Relaxed surfaces of Pb2RuFeO6 (R3)

Miller indices refer to the conventional cell with roughly a = 5.6 Å, c = 13.7 Å. A slab's termination, or an adsorbate's site, needn't be the most stable one. Unless it was free, the lattice is the bulk crystal's, which may come from another functional.

A (02-21) slab (6 Fe, 36 O, 12 Pb and 6 Ru atoms, net moment 1.5 μB), relaxed in r2SCAN with the first 24 atoms held:
60
Lattice="5.5976 0 0 -2.7988 9.2515 0 0 0 28.6022" pbc="T T F"
O 1.491 7.167 11.846
Pb 2.799 2.283 11.983
O -0.202 2.508 12.034
O -1.289 7.106 12.19
Fe 2.799 5.711 12.591
O 1.242 4.625 13.046
Pb 2.799 9.005 13.176
O 0.227 9.23 13.164
O 4.129 4.557 13.432
Ru 0 3.273 13.8
O 1.491 2.118 14.232
Pb 0 6.485 14.37
O 2.597 6.711 14.421
O 4.309 2.057 14.577
Fe 2.799 0.662 14.978
O -1.557 8.828 15.433
Pb 2.799 3.956 15.562
O 0.227 4.181 15.55
O 1.33 8.759 15.819
Ru 2.799 7.476 16.187
O -1.308 6.321 16.619
Pb 0 1.436 16.756
O 2.597 1.661 16.808
O 1.51 6.26 16.963
O -0.012 7.762 6.929
Pb 0.109 2.9 7.349
O 2.498 3.016 7.429
Fe -0.134 6.38 7.998
O 3.854 5.455 8.148
Pb 2.752 0.384 8.159
O 0.422 0.887 8.38
O 1.14 5.101 8.508
Ru 2.781 4.052 8.919
O 4.434 3.032 9.381
O -0.302 7.53 9.646
Pb 2.808 7.239 9.672
O 1.567 2.889 9.968
Fe 0.035 1.455 10.148
O 3.998 0.421 10.622
O 2.977 5.129 10.719
Pb 0.036 4.686 10.783
O 1.28 0.3 11.103
Ru -0.007 8.336 11.414
Fe -0.016 4.926 17.261
Pb -0.009 8.326 17.777
O 3.977 3.924 17.904
O 3.021 8.393 17.931
O 1.174 3.736 18.305
Ru 2.756 2.467 18.682
O 4.364 1.4 19.111
Pb 2.779 5.59 19.122
O 1.428 1.235 19.395
O -0.3 5.986 19.511
Fe 2.811 9.149 19.642
Pb -0.067 3.179 20.221
O 2.978 3.43 20.265
O 1.249 8.163 20.273
O -1.669 8.042 20.771
Ru -0.105 7.152 20.954
O 0.172 6.269 22.361

A (02-21) slab (6 Fe, 36 O, 12 Pb and 6 Ru atoms, net moment 0.9 μB), relaxed in r2SCAN with the first 24 atoms held:
60
Lattice="5.5976 0 0 -2.7988 9.2515 0 0 0 28.6022" pbc="T T F"
O 1.491 7.167 11.846
Pb 2.799 2.283 11.983
O -0.202 2.508 12.034
O -1.289 7.106 12.19
Fe 2.799 5.711 12.591
O 1.242 4.625 13.046
Pb 2.799 9.005 13.176
O 0.227 9.23 13.164
O 4.129 4.557 13.432
Ru 0 3.273 13.8
O 1.491 2.118 14.232
Pb 0 6.485 14.37
O 2.597 6.711 14.421
O 4.309 2.057 14.577
Fe 2.799 0.662 14.978
O -1.557 8.828 15.433
Pb 2.799 3.956 15.562
O 0.227 4.181 15.55
O 1.33 8.759 15.819
Ru 2.799 7.476 16.187
O -1.308 6.321 16.619
Pb 0 1.436 16.756
O 2.597 1.661 16.808
O 1.51 6.26 16.963
O 0 7.758 6.929
Pb 0.11 2.897 7.346
O 2.499 3.013 7.429
Fe -0.134 6.377 7.997
O 3.852 5.456 8.146
Pb 2.754 0.38 8.157
O 0.424 0.886 8.379
O 1.14 5.098 8.509
Ru 2.782 4.051 8.918
O 4.438 3.032 9.378
O -0.304 7.529 9.645
Pb 2.809 7.236 9.669
O 1.571 2.889 9.969
Fe 0.035 1.452 10.146
O 3.998 0.421 10.621
O 2.979 5.129 10.719
Pb 0.036 4.684 10.782
O 1.28 0.3 11.103
Ru -0.007 8.336 11.413
Fe -0.015 4.936 17.244
Pb -0.014 8.372 17.755
O 3.998 3.94 17.925
O 3.004 8.377 17.948
O 1.183 3.767 18.317
Ru 2.76 2.477 18.686
O 4.374 1.401 19.101
Pb 2.751 5.578 19.095
O 1.435 1.22 19.396
O -0.218 5.989 19.608
Fe -2.77 9.188 19.632
Pb -0.08 3.187 20.215
O 2.978 3.425 20.272
O 1.251 8.246 20.397
O -1.687 8.024 20.791
Ru -0.099 7.208 20.973
O 0.138 6.432 22.453

A (02-21) slab (6 Fe, 36 O, 12 Pb and 6 Ru atoms, net moment 1.6 μB), relaxed in r2SCAN with the first 24 atoms held:
60
Lattice="5.5976 0 0 -2.7988 9.2515 0 0 0 28.4828" pbc="T T F"
O 4.041 0.423 11.597
Pb 0 4.803 11.727
O 3.025 5.028 11.714
O 1.33 0.354 11.983
Ru 0 8.322 12.351
O 1.491 7.167 12.783
Pb 2.799 2.283 12.921
O -0.202 2.508 12.972
O -1.289 7.106 13.128
Fe 2.799 5.711 13.529
O 1.242 4.625 13.983
Pb 2.799 9.005 14.113
O 0.227 9.23 14.101
O 4.129 4.557 14.37
Ru 0 3.273 14.737
O 1.491 2.118 15.17
Pb 0 6.485 15.307
O 2.597 6.711 15.358
O 4.309 2.057 15.514
Fe 2.799 0.662 15.915
O -1.557 8.828 16.37
Pb 2.799 3.956 16.5
O 0.227 4.181 16.488
O 1.33 8.759 16.756
O 5.375 0.674 6.464
Ru 2.824 8.806 7.721
O -1.129 8.032 7.999
O 2.623 3.116 8.29
Pb 0.121 3.208 8.302
O 1.499 7.717 8.319
Fe -0.072 6.646 8.898
O -1.541 5.443 9.115
O 0.337 0.8 9.176
Pb 2.771 0.868 9.401
O 1.183 5.16 9.407
Ru 2.831 4.129 9.827
O 4.438 2.98 10.297
O -0.203 7.471 10.626
O 1.595 2.748 10.661
Pb 2.831 7.277 10.757
Fe 0.008 1.557 11.227
Ru 2.808 7.49 17.13
O -1.252 6.347 17.479
Pb 0.026 1.739 17.722
O 2.582 1.485 17.817
O 1.595 6.23 17.931
Fe -0.053 5.038 18.375
O 4.018 3.668 18.521
O -2.446 8.33 18.89
Pb 0.002 8.543 18.863
O 1.166 3.511 19.155
Ru 2.836 2.539 19.591
O 4.496 1.483 20.016
O -0.42 5.616 20.142
Pb 2.864 6.136 20.346
O 1.75 1.129 20.391
Fe 0.149 0.134 20.524
O 3.129 3.557 21.098
Pb -0.08 3.593 21.193
O 2.825 8.012 21.601

A (01-12) slab (6 Fe, 36 O, 12 Pb and 6 Ru atoms), relaxed in r2SCAN with the first 20 atoms held:
60
Lattice="5.5976 0 0 0 11.1695 0 0 0 24.4612" pbc="T T F"
O 1.242 1.476 11.164
Fe 2.799 2.653 11.217
O 1.491 4.287 11.165
O 1.242 7.061 11.164
Fe 2.799 8.237 11.217
O 1.491 9.872 11.165
Ru 0 5.516 11.267
Ru 0 11.101 11.267
O 4.129 1.249 11.484
O 4.309 4.085 11.45
O 4.129 6.834 11.484
O 4.309 9.67 11.45
O 0.227 0.005 13.238
Pb 0 2.592 13.155
Pb 2.799 5.381 13.152
O 0.227 5.589 13.238
Pb 0 8.177 13.155
Pb 2.799 10.965 13.152
O 2.597 2.774 13.298
O 2.597 8.359 13.298
O 4.121 4.19 7.123
O 4.121 9.775 7.123
O 4.217 1.447 7.241
O 4.217 7.032 7.241
Ru 2.862 2.739 7.387
O 1.411 4.126 7.409
Fe 5.56 5.374 7.402
Ru 2.862 8.324 7.387
O 1.411 9.71 7.409
Fe 5.56 10.958 7.402
O 1.483 1.386 7.478
O 1.483 6.97 7.478
Pb 0.071 2.571 9.132
Pb 2.75 5.457 9.12
Pb 0.071 8.156 9.132
Pb 2.75 11.042 9.12
O 3.008 2.859 9.237
O 3.008 8.444 9.237
O 5.407 0 9.291
O 5.407 5.585 9.291
O 4.463 1.688 15.11
O 3.837 4.425 15.128
O 4.463 7.273 15.11
O 3.837 10.01 15.128
Ru 2.811 2.696 15.268
Fe 0.038 5.351 15.269
Ru 2.811 8.28 15.268
Fe 0.038 10.936 15.269
O 1.145 3.791 15.434
O 1.145 9.375 15.434
O 1.716 1.088 15.457
O 1.716 6.673 15.457
O 5.24 0.053 17.114
Pb 5.551 2.341 17.142
O 3.145 2.797 17.141
O 5.24 5.638 17.114
Pb 5.551 7.925 17.142
O 3.145 8.382 17.141
Pb 2.966 5.276 17.158
Pb 2.966 10.861 17.158

A (2-1-13) slab (10 Fe, 60 O, 20 Pb and 10 Ru atoms), relaxed in r2SCAN with the first 40 atoms held:
100
Lattice="9.6953 0 0 -3.2318 10.6917 0 0 0 27.3739" pbc="T T F"
Pb 1.616 3.179 11.762
Pb 0 8.525 11.762
O 2.255 0.649 11.979
O 7.452 0.659 11.963
O 0.639 5.995 11.979
O 5.836 6.005 11.963
O 6.515 3.247 12.07
O 4.899 8.593 12.07
Fe 4.848 4.209 12.395
Fe 3.232 9.555 12.395
O 4.837 0.08 12.905
O -0.637 2.716 12.935
O 3.221 5.426 12.905
O -2.253 8.062 12.935
O 3.818 2.669 13.01
Pb 8.079 5.123 12.956
O 2.202 8.015 13.01
Pb 6.464 10.469 12.956
Ru 3.232 0.879 13.633
Ru 1.616 6.224 13.633
Pb 6.464 1.714 14.146
Pb 4.848 7.06 14.146
O 0.988 4.539 14.347
O -0.628 9.885 14.347
O 5.486 4.529 14.364
O 3.87 9.875 14.364
O 1.667 1.782 14.454
O 0.051 7.128 14.454
Fe 0 2.744 14.78
Fe -1.616 8.09 14.78
O 4.21 1.25 15.319
Pb 3.232 3.658 15.341
O 8.068 3.96 15.29
O 2.594 6.596 15.319
Pb 1.616 9.004 15.341
O 6.453 9.306 15.29
O 8.666 1.204 15.395
O 7.05 6.55 15.395
Ru 6.464 4.759 16.018
Ru 4.848 10.105 16.018
O 1.263 3.158 7.077
O -0.353 8.503 7.077
O 3.906 3.922 7.836
O 2.29 9.266 7.836
Ru 2.312 3.469 8.373
Ru 0.695 8.815 8.372
Pb 6.138 4.319 9.283
Pb 4.522 9.664 9.283
O 2.382 2.044 9.528
O 1.519 4.711 9.503
O 0.767 7.39 9.529
O -0.097 10.057 9.502
O 6.924 2.109 9.672
O 5.308 7.455 9.672
Fe 1.508 0.335 10.202
Fe -0.108 5.68 10.202
O -0.051 1.495 10.532
O -1.667 6.841 10.532
Pb 4.937 1.028 10.598
O -1.11 4.142 10.566
O 4.298 4.251 10.574
Pb 3.32 6.374 10.598
O -2.725 9.488 10.566
O 2.682 9.597 10.574
Ru 8.057 2.334 11.186
Ru 6.441 7.68 11.186
Pb 1.687 0.212 16.468
Pb 0.071 5.558 16.468
O 0.646 3.109 16.792
O -0.97 8.455 16.793
O 5.869 3.051 16.872
O 4.253 8.397 16.872
O 6.542 0.337 16.999
O 4.926 5.683 17
Fe 4.843 1.329 17.058
Fe 3.227 6.674 17.058
Pb 8.28 2.271 17.589
O 7.565 5.162 17.588
Pb 6.664 7.617 17.589
O 5.949 10.509 17.588
O 3.335 2.373 17.892
O 1.72 7.72 17.892
O 2.392 5.143 17.991
O 0.778 10.489 17.991
Ru 1.713 3.34 18.603
Ru 0.098 8.686 18.603
Pb 4.94 4.246 18.964
Pb 3.325 9.591 18.964
O 1.045 1.582 19.234
O -0.57 6.928 19.233
O 0.167 4.302 19.319
O -1.447 9.649 19.319
Fe -1.478 5.222 19.361
Fe -3.092 10.566 19.36
Pb 3.134 0.876 19.971
Pb 1.518 6.221 19.971
O 2.67 3.576 20.138
O 1.055 8.922 20.138
O 6.745 4.851 20.224
O 5.132 10.191 20.225

A (0001) slab (4 Fe, 24 O, 8 Pb and 4 Ru atoms, net moment 1.5 μB), relaxed in r2SCAN with the first 20 atoms held:
40
Lattice="5.5976 0 0 -2.7988 4.8477 0 0 0 31.5663" pbc="T T F"
Pb 2.799 1.616 11.765
O -0.202 1.605 11.996
O 1.51 3.87 11.996
O -1.308 4.22 11.996
Ru 0 0 13.057
Pb 0 3.232 14.037
O 4.129 0.586 14.257
O 1.242 0.979 14.257
O 3.025 3.283 14.257
Fe 2.799 1.616 15.247
Pb 0 0 16.319
O -1.289 2.255 16.55
O 1.491 2.604 16.55
O -0.202 4.837 16.55
Ru 0 3.232 17.612
Pb 2.799 1.616 18.592
O 0.227 1.667 18.812
O -1.468 3.818 18.812
O 1.242 4.21 18.812
Fe 0 0 19.802
Pb 0 3.232 6.784
O 1.799 0.322 7.576
O 4.42 1.397 7.576
O 2.178 3.129 7.576
Ru 2.799 1.616 8.542
Pb 0 0 9.125
O 3.284 0.091 9.751
O 1.236 1.958 9.751
O 3.877 2.799 9.751
Fe 0 3.232 10.712
Pb 0 3.232 20.776
O 1.508 0.601 21.168
O 4.323 1.005 21.168
O 2.565 3.241 21.168
Ru 2.799 1.616 22.272
Pb 0 0 23.014
O 3.061 0.111 23.444
O 1.365 2.141 23.444
O 3.971 2.595 23.444
Fe 0 3.232 23.724
